Relaxed surfaces of PdV2S6 (C2/m)

Miller indices refer to the conventional cell with roughly a = 11.8 Å, b = 3.1 Å, c = 9.7 Å, beta = 115.3°. A slab's termination, or an adsorbate's site, needn't be the most stable one. Unless it was free, the lattice is the bulk crystal's, which may come from another functional.

A (20-1) slab (3 Pd, 18 S and 6 V atoms), relaxed in r2SCAN+rVV10:
27
Lattice="3.0804 0 0 1.5402 8.9061 0 0 0 29.5573" pbc="T T F"
S 3.08 8.551 7.26
S 1.54 3.13 7.729
S 3.08 5.786 7.809
V 1.54 7.4 8.625
Pd 1.54 1.182 9.009
V 3.08 3.872 9.376
S 1.54 5.485 10.208
S 3.08 8.133 10.275
S 1.54 2.731 10.744
S 3.08 0.782 13.042
S 3.08 4.281 13.505
S 1.54 6.932 13.576
V 3.08 8.544 14.407
Pd 3.08 2.329 14.779
V 1.54 5.02 15.151
S 3.08 6.632 15.981
S 3.08 0.376 16.052
S 3.08 3.875 16.516
S 1.54 1.926 18.813
S 1.54 5.43 19.282
S 3.08 8.079 19.35
V 3.08 0.786 20.182
Pd 1.54 3.476 20.549
V 3.08 6.163 20.933
S 1.54 7.777 21.748
S 1.54 1.527 21.829
S 1.54 5.012 22.297

A (40-1) slab (4 Pd, 24 S and 8 V atoms), relaxed in r2SCAN+rVV10:
36
Lattice="3.0804 0 0 1.5402 17.6168 0 0 0 28.3888" pbc="T T F"
S 3.08 6.702 7.731
S 3.08 3.656 7.972
V 1.54 5.191 8.704
S 3.08 9.864 9.262
Pd 3.08 7.623 9.882
S 1.54 12.364 10.163
S 3.08 5.358 10.483
S 1.54 15.173 10.52
V 1.54 10.057 11.062
V 3.08 13.643 11.443
S 3.08 8.548 12.012
S 3.08 0.721 12.126
S 3.08 11.329 12.35
Pd 1.54 16.066 12.673
S 1.54 3.195 13.123
S 1.54 13.81 13.24
S 1.54 5.96 13.562
V 1.54 0.856 13.929
V 3.08 4.423 14.46
S 1.54 16.936 14.827
S 1.54 9.086 15.149
S 3.08 2.084 15.266
Pd 1.54 6.83 15.716
S 3.08 11.567 16.039
S 1.54 4.558 16.263
S 3.08 14.348 16.377
V 3.08 9.252 16.946
V 1.54 12.839 17.327
S 1.54 7.723 17.869
S 3.08 17.538 17.906
S 1.54 10.532 18.226
Pd 3.08 15.272 18.507
S 3.08 13.031 19.127
V 3.08 0.088 19.685
S 1.54 1.623 20.416
S 3.08 16.193 20.658
